Relaxed crystal structures

Ru2WSi (P4/mmm), relaxed in r2SCAN:
{"group": "P4/mmm", "cell": {"a": 2.854, "c": 6.609}, "sites": [["Ru", "2g", 0, 0, 0.2822], ["W", "1c", 0.5, 0.5, 0], ["Si", "1d", 0.5, 0.5, 0.5]]}

WTc2Ru5 (Amm2), relaxed in r2SCAN:
{"group": "Amm2", "cell": {"a": 4.321, "b": 5.475, "c": 9.431}, "sites": [["W", "2a", 0, 0, 0], ["Tc", "2a", 0, 0, 0.4993], ["Tc", "2b", 0.5, 0, 0.3327], ["Ru", "2b", 0.5, 0, 0.8324], ["Ru", "4d", 0, 0.2498, 0.7535], ["Ru", "4e", 0.5, 0.2485, 0.5826]]}
